Relaxed surfaces of PbTa2O6 (Pnma)

Miller indices refer to the conventional cell with roughly a = 11.0 Å, b = 7.7 Å, c = 5.7 Å. A slab's termination, or an adsorbate's site, needn't be the most stable one. Unless it was free, the lattice is the bulk crystal's, which may come from another functional.

A (101) slab (72 O, 12 Pb and 24 Ta atoms), relaxed in PBEsol:
108
Lattice="7.6394 0 0 0 12.4283 0 0 0 30.0264" pbc="T T F"
Pb 1.91 1.992 7.788
Pb 1.91 7.995 7.81
O 0.436 3.701 7.919
O 3.384 3.701 7.919
O 1.91 11.354 8.421
O 0.346 6.608 8.781
O 3.473 6.608 8.781
O 5.73 11.001 8.897
O 3.951 0.734 8.965
O 7.509 0.734 8.965
O 5.73 4.85 9.175
O 0.362 9.273 9.193
O 3.458 9.273 9.193
Ta 0.057 11.211 9.161
Ta 3.763 11.211 9.161
Ta 0.025 4.749 9.343
Ta 3.795 4.749 9.343
O 5.73 7.989 10.048
O 1.91 4.645 10.076
O 1.91 1.548 10.487
Ta 3.877 7.741 10.492
Ta 7.582 7.741 10.492
O 4.172 3.229 10.703
O 7.287 3.229 10.703
Ta 3.855 1.402 10.83
Ta 7.604 1.402 10.83
O 1.91 7.697 10.856
O 0.257 11.552 10.946
O 3.563 11.552 10.946
O 5.73 0.923 11.154
O 4.097 5.963 11.202
O 7.362 5.963 11.202
O 4.18 8.684 12.171
O 7.279 8.684 12.171
Pb 5.73 10.775 12.287
Pb 5.73 4.552 12.408
Pb 1.91 5.413 12.352
O 0.334 1.233 12.769
O 3.486 1.233 12.769
Pb 1.91 11.455 13.025
O 1.91 8.938 13.69
O 0.258 3.993 13.827
O 3.561 3.993 13.827
O 4.092 10.634 14.043
O 7.367 10.634 14.043
O 5.73 2.252 14.079
Ta 0.041 8.508 14.092
Ta 3.779 8.508 14.092
Ta 0.017 2.16 14.449
Ta 3.803 2.16 14.449
O 0.35 6.673 14.361
O 3.47 6.673 14.361
O 5.73 8.348 14.454
O 1.91 1.955 14.944
O 5.73 5.309 15.082
Ta 3.837 5.103 15.577
Ta 7.622 5.103 15.577
O 1.91 11.344 15.572
O 4.169 0.59 15.665
O 7.29 0.59 15.665
O 1.91 5.011 15.948
Ta 3.861 11.183 15.934
Ta 7.599 11.183 15.934
O 0.273 9.058 15.983
O 3.547 9.058 15.983
O 4.078 3.27 16.2
O 7.381 3.27 16.2
O 5.73 10.754 16.336
Pb 5.73 8.236 17.002
O 4.154 6.031 17.257
O 7.305 6.031 17.257
Pb 1.91 2.712 17.618
Pb 5.73 1.85 17.674
Pb 1.91 8.916 17.74
O 0.36 11.008 17.856
O 3.46 11.008 17.856
O 0.277 1.3 18.824
O 3.543 1.3 18.824
O 1.91 6.341 18.872
O 4.077 8.139 19.08
O 7.383 8.139 19.08
Ta 0.036 5.861 19.196
Ta 3.784 5.861 19.196
O 5.73 11.995 19.17
O 0.352 4.034 19.324
O 3.468 4.034 19.324
O 5.73 5.715 19.539
Ta 0.057 11.95 19.534
Ta 3.762 11.95 19.534
O 5.73 2.619 19.951
O 1.91 11.703 19.978
Ta 3.845 2.514 20.683
Ta 7.614 2.514 20.683
O 4.181 10.419 20.833
O 7.278 10.419 20.833
O 1.91 2.413 20.852
Ta 3.877 8.481 20.865
Ta 7.582 8.481 20.865
O 0.131 6.529 21.061
O 3.689 6.529 21.061
O 1.91 8.69 21.13
O 4.166 0.655 21.246
O 7.293 0.655 21.246
O 5.73 8.338 21.606
O 4.256 3.563 22.108
O 7.203 3.563 22.108
Pb 5.73 5.272 22.239
Pb 5.73 11.696 22.217

A (101) slab (72 O, 12 Pb and 24 Ta atoms), relaxed in PBEsol with the first 38 atoms held:
108
Lattice="7.6394 0 0 0 12.4283 0 0 0 29.2359" pbc="T T F"
Pb 1.91 11.414 11.701
O 1.91 8.911 12.492
O 0.271 3.968 12.637
O 3.548 3.968 12.637
O 5.73 2.269 12.941
Ta 0.027 8.535 12.938
Ta 3.793 8.535 12.938
O 4.091 10.624 12.864
O 7.368 10.624 12.864
O 0.369 6.667 13.152
O 3.45 6.667 13.152
Ta 0.027 2.134 13.302
Ta 3.793 2.134 13.302
O 5.73 8.321 13.259
O 5.73 5.271 13.811
O 1.91 1.993 13.868
Ta 3.847 5.129 14.376
Ta 7.612 5.129 14.376
O 1.91 11.371 14.419
O 4.189 0.596 14.526
O 7.27 0.596 14.526
O 1.91 4.994 14.738
Ta 3.847 11.157 14.741
Ta 7.612 11.157 14.741
O 0.271 9.067 14.814
O 3.548 9.067 14.814
O 4.091 3.295 15.041
O 7.368 3.295 15.041
O 5.73 10.78 15.186
O 4.189 6.047 16.017
O 7.27 6.047 16.017
Pb 5.73 8.278 15.977
Pb 5.73 1.868 16.36
Pb 1.91 2.813 16.361
Pb 1.91 8.831 16.743
O 0.369 11.062 16.704
O 3.45 11.062 16.704
O 1.91 6.329 17.535
O 1.91 11.442 7.255
O 5.73 11.175 7.534
O 0.168 6.64 7.641
O 3.652 6.64 7.641
O 3.975 0.887 7.838
O 7.484 0.887 7.838
O 5.73 4.676 7.872
Ta 0.046 11.385 7.894
Ta 3.774 11.385 7.894
O 1.91 4.529 8.214
O 0.228 9.457 8.161
O 3.592 9.457 8.161
Ta 3.851 4.943 8.421
Ta 7.609 4.943 8.421
O 5.73 7.869 9.017
Ta 0.01 7.901 9.166
Ta 3.81 7.901 9.166
O 1.91 1.425 9.616
O 4.064 3.272 9.565
O 7.395 3.272 9.565
Ta 3.84 1.409 9.684
Ta 7.619 1.409 9.684
O 1.91 7.618 9.685
O 0.188 11.639 9.727
O 3.632 11.639 9.727
O 4.027 5.869 10.026
O 7.432 5.869 10.026
O 5.73 1.04 10.097
O 4.128 8.664 10.991
O 7.331 8.664 10.991
Pb 5.73 10.672 11.002
Pb 5.73 4.364 11.396
Pb 1.91 5.543 11.452
O 0.307 1.171 11.7
O 3.512 1.171 11.7
O 0.284 1.382 17.665
O 3.536 1.382 17.665
O 4.097 8.019 17.879
O 7.362 8.019 17.879
Ta 0.029 6.043 17.987
Ta 3.791 6.043 17.987
O 5.73 12.139 18.005
O 0.402 4.11 18.178
O 3.418 4.11 18.178
Ta 0.027 12.032 18.289
Ta 3.793 12.032 18.289
O 5.73 5.699 18.463
O 5.73 2.63 18.831
O 1.91 11.908 18.954
O 1.91 8.944 19.28
Ta 3.873 2.72 19.457
Ta 7.586 2.72 19.457
O 4.192 10.592 19.663
O 7.267 10.592 19.663
O 1.91 2.342 19.908
O 0.339 6.538 19.856
O 3.481 6.538 19.856
Ta 0.005 8.651 19.864
Ta 3.815 8.651 19.864
O 4.101 0.767 20.127
O 7.358 0.767 20.127
O 5.73 8.373 20.125
O 4.242 3.744 20.899
O 7.217 3.744 20.899
Pb 5.73 5.554 20.909
Pb 1.91 0.363 21.046
Pb 5.73 11.736 21.054
O 0.465 8.443 21.631
O 3.354 8.443 21.631
Pb 1.91 6.712 21.746

A (010) slab (48 O, 8 Pb and 16 Ta atoms), relaxed in PBEsol:
72
Lattice="5.6653 0 0 0 11.0619 0 0 0 30.1788" pbc="T T F"
Pb 5.029 5.226 7.219
O 3.176 3.904 7.297
O 3.594 6.971 7.276
O 0.868 3 8.792
O 1.671 8.522 8.793
O 1.585 5.697 8.948
O 1.092 0.189 8.974
Ta 2.598 3.927 9.027
Ta 2.99 7.149 8.99
O 4.08 5.338 9.412
Ta 5.507 1.571 9.58
O 3.762 2.425 9.578
O 4.636 8.135 9.559
Ta 0.246 9.563 9.607
O 4.434 10.903 9.643
Pb 0.232 5.919 10.994
O 2.087 4.04 11.136
O 2.623 7.151 11.138
Pb 2.744 0.435 11.287
O 0.299 1.66 11.334
O 0.819 9.621 11.33
O 3.727 2.39 12.774
O 4.055 5.291 12.812
O 4.78 7.981 12.782
Ta 2.605 3.957 12.934
O 4.459 10.844 12.917
Ta 3.011 7.103 12.967
O 1.609 5.737 13.341
Ta 0.181 9.466 13.35
Ta 5.445 1.551 13.407
O 1.214 0.218 13.522
O 1.939 8.603 13.532
O 0.879 3.121 13.551
Pb 5.472 5.117 14.921
O 3.069 3.902 15.008
O 3.598 6.967 14.995
O 4.9 1.436 15.184
O 5.429 9.433 15.171
Pb 3.026 10.648 15.258
O 0.894 3.072 16.647
O 1.953 8.652 16.627
O 1.619 5.749 16.657
O 1.223 0.206 16.838
Ta 2.651 3.935 16.829
Ta 3.053 7.082 16.772
Ta 5.487 1.572 17.212
Ta 0.227 9.488 17.245
O 4.039 5.313 17.262
O 3.718 2.45 17.397
O 4.771 7.921 17.404
O 4.443 10.822 17.367
O 2.013 4.09 18.849
O 2.534 7.191 18.845
Pb 0.088 5.966 18.892
O 0.21 1.62 19.04
O 0.746 9.571 19.043
Pb 2.601 0.388 19.185
O 4.064 5.372 20.535
O 3.862 2.604 20.62
Ta 2.587 4.032 20.572
Ta 2.991 7.102 20.599
O 4.736 7.956 20.601
O 4.418 10.869 20.767
O 1.248 0.166 21.231
Ta 5.508 1.618 21.189
O 1.74 5.72 21.204
Ta 0.234 9.458 21.151
O 1.161 2.991 21.386
O 1.965 8.531 21.387
O 4.904 1.44 22.903
O 5.322 9.435 22.881
Pb 3.469 10.757 22.959

A (001) slab (48 O, 8 Pb and 16 Ta atoms), relaxed in PBEsol:
72
Lattice="7.6394 0 0 0 11.0619 0 0 0 25.844" pbc="T T F"
O 3.962 0.212 7.535
O 7.497 0.212 7.535
O 1.91 9.341 7.866
O 4.188 3.263 8.083
O 7.271 3.263 8.083
O 5.73 9.246 8.362
Ta 0.055 9.629 8.502
Ta 3.765 9.629 8.502
Pb 1.91 6.078 8.73
O 1.91 1.618 8.802
Ta 3.848 1.654 8.847
Ta 7.611 1.654 8.847
Pb 5.73 4.813 8.801
O 5.73 1.332 9.46
O 0.343 7.839 9.452
O 3.477 7.839 9.452
O 0.236 10.63 10.016
O 3.584 10.63 10.016
O 0.343 5.314 10.266
O 3.476 5.314 10.266
O 0.267 2.311 10.774
O 3.552 2.311 10.774
O 5.73 7.035 10.799
O 5.73 4.015 11.134
Ta 3.86 7.17 11.266
Ta 7.599 7.17 11.266
Pb 5.73 10.824 11.419
Ta 0.024 3.95 11.696
Ta 3.795 3.95 11.696
O 1.91 7.224 11.698
Pb 1.91 0.551 11.776
O 1.91 4.071 12.194
O 4.205 8.707 12.378
O 7.254 8.707 12.378
O 4.081 5.797 12.682
O 7.378 5.797 12.682
O 4.081 0.266 13.162
O 7.378 0.266 13.162
O 4.205 3.176 13.465
O 7.254 3.176 13.465
O 1.91 9.602 13.65
O 1.91 1.693 14.145
Pb 1.91 6.082 14.068
Ta 0.024 9.481 14.148
Ta 3.795 9.481 14.148
Pb 5.73 5.293 14.425
Ta 3.86 1.639 14.578
Ta 7.599 1.639 14.578
O 5.73 9.546 14.71
O 5.73 1.504 15.045
O 0.267 7.842 15.07
O 3.552 7.842 15.07
O 0.343 10.845 15.578
O 3.476 10.845 15.578
O 0.236 5.099 15.828
O 3.584 5.099 15.828
O 0.343 2.308 16.392
O 3.477 2.308 16.392
O 5.73 6.863 16.384
O 1.91 7.149 17.042
Ta 3.848 7.185 16.997
Ta 7.611 7.185 16.997
Pb 5.73 10.344 17.043
Pb 1.91 0.547 17.114
Ta 0.055 4.098 17.342
Ta 3.765 4.098 17.342
O 5.73 3.715 17.482
O 4.188 8.794 17.761
O 7.271 8.794 17.761
O 1.91 3.81 17.978
O 3.962 5.743 18.309
O 7.497 5.743 18.309

A (201) slab (72 O, 12 Pb and 24 Ta atoms), relaxed in PBEsol:
108
Lattice="7.6394 0 0 0 15.8351 0 0 0 26.1424" pbc="T T F"
O 1.91 3.455 7.313
O 0.176 1.262 7.459
O 3.643 1.262 7.459
O 5.73 3.148 7.598
Pb 1.91 6.641 7.588
O 5.73 15.384 7.587
Ta 0.057 3.085 7.924
Ta 3.762 3.085 7.924
O 1.91 15.055 8.127
Ta 3.896 15.259 8.225
Ta 7.563 15.259 8.225
O 0.449 8.188 8.337
O 3.371 8.188 8.337
O 4.038 13.376 8.293
O 7.421 13.376 8.293
O 3.879 5.072 8.434
O 7.58 5.072 8.434
Pb 5.73 11.835 9.023
Pb 1.91 12.45 9.287
O 0.232 2.887 9.756
O 3.588 2.887 9.756
O 5.73 8.915 9.832
Ta 0.031 8.701 10.032
Ta 3.788 8.701 10.032
O 4.176 15.702 10.002
O 7.284 15.702 10.002
O 0.252 10.664 10.061
O 3.567 10.664 10.061
O 1.91 5.227 10.282
Ta 3.851 5.069 10.364
Ta 7.608 5.069 10.364
O 5.73 4.486 10.579
O 1.91 8.43 10.689
Pb 5.73 1.937 10.848
O 4.169 6.848 10.809
O 7.29 6.848 10.809
O 0.388 13.074 11.352
O 3.431 13.074 11.352
O 1.91 15.413 11.497
O 5.73 11.617 11.578
Pb 1.91 2.269 11.65
Ta 0.048 14.863 11.797
Ta 3.772 14.863 11.797
O 5.73 14.613 12
Ta 3.848 11.164 12.081
Ta 7.611 11.164 12.081
O 0.298 4.222 12.2
O 3.521 4.222 12.2
O 4.11 9.289 12.192
O 7.349 9.289 12.192
O 1.91 11.015 12.341
O 4.085 1.076 12.424
O 7.374 1.076 12.424
Pb 5.73 7.517 12.978
Pb 1.91 8.318 13.165
O 0.265 14.759 13.718
O 3.554 14.759 13.718
O 5.73 4.82 13.802
O 4.118 11.613 13.943
O 7.341 11.613 13.943
O 0.291 6.546 13.95
O 3.529 6.546 13.95
O 1.91 1.222 14.143
Ta 0.029 4.671 14.061
Ta 3.791 4.671 14.061
Ta 3.867 0.972 14.346
Ta 7.592 0.972 14.346
Pb 5.73 13.566 14.492
O 5.73 0.422 14.645
O 1.91 4.219 14.564
O 4.208 2.761 14.79
O 7.251 2.761 14.79
O 0.349 8.987 15.333
O 3.47 8.987 15.333
Pb 1.91 13.898 15.294
O 5.73 7.405 15.453
O 1.91 11.349 15.564
Ta 0.031 10.766 15.779
Ta 3.789 10.766 15.779
O 5.73 10.608 15.86
O 0.356 0.133 16.141
O 3.464 0.133 16.141
O 4.072 5.171 16.081
O 7.387 5.171 16.081
Ta 3.851 7.134 16.11
Ta 7.608 7.134 16.11
O 1.91 6.921 16.31
O 4.051 12.948 16.387
O 7.408 12.948 16.387
Pb 5.73 3.385 16.855
Pb 1.91 4 17.119
O 0.059 10.763 17.709
O 3.76 10.763 17.709
O 0.218 2.459 17.85
O 3.601 2.459 17.85
O 4.268 7.647 17.805
O 7.191 7.647 17.805
Ta 0.077 0.576 17.917
Ta 3.743 0.576 17.917
O 5.73 0.78 18.015
Ta 3.877 12.75 18.219
Ta 7.582 12.75 18.219
O 1.91 12.687 18.545
O 1.91 0.451 18.555
Pb 5.73 9.195 18.554
O 3.996 14.573 18.683
O 7.463 14.573 18.683
O 5.73 12.38 18.829
